Relaxed crystal structures

Li2CrMoO4 (R-3m), relaxed in r2SCAN+U:
{"group": "R-3m", "cell": {"a": 2.973, "c": 29.536}, "sites": [["Cr", "3a", 0, 0, 0], ["Mo", "3b", 0, 0, 0.5], ["Li", "6c", 0, 0, 0.253], ["O", "6c", 0, 0, 0.3693], ["O", "6c", 0, 0, 0.1239]]}

CuBe2CrO4 (R-3m), relaxed in r2SCAN+U:
{"group": "R-3m", "cell": {"a": 2.813, "c": 30.445}, "sites": [["Cr", "3a", 0, 0, 0], ["Cu", "3b", 0, 0, 0.5], ["Be", "6c", 0, 0, 0.244], ["O", "6c", 0, 0, 0.2975], ["O", "6c", 0, 0, 0.4384]]}

AlCrO2 (R-3m), relaxed in r2SCAN+U:
{"group": "R-3m", "cell": {"a": 2.862, "c": 17.74}, "sites": [["Cr", "3a", 0, 0, 0], ["Al", "3b", 0, 0, 0.5], ["O", "6c", 0, 0, 0.1122]]}

NaBe2CrO4 (R-3m), relaxed in r2SCAN+U:
{"group": "R-3m", "cell": {"a": 2.829, "c": 29.659}, "sites": [["Cr", "3a", 0, 0, 0], ["Na", "3b", 0, 0, 0.5], ["Be", "6c", 0, 0, 0.2422], ["O", "6c", 0, 0, 0.2968], ["O", "6c", 0, 0, 0.1098]]}

Be2AuCrO4 (R-3m), relaxed in r2SCAN+U:
{"group": "R-3m", "cell": {"a": 2.851, "c": 31.83}, "sites": [["Cr", "3a", 0, 0, 0], ["Au", "3b", 0, 0, 0.5], ["Be", "6c", 0, 0, 0.2484], ["O", "6c", 0, 0, 0.2996], ["O", "6c", 0, 0, 0.4326]]}
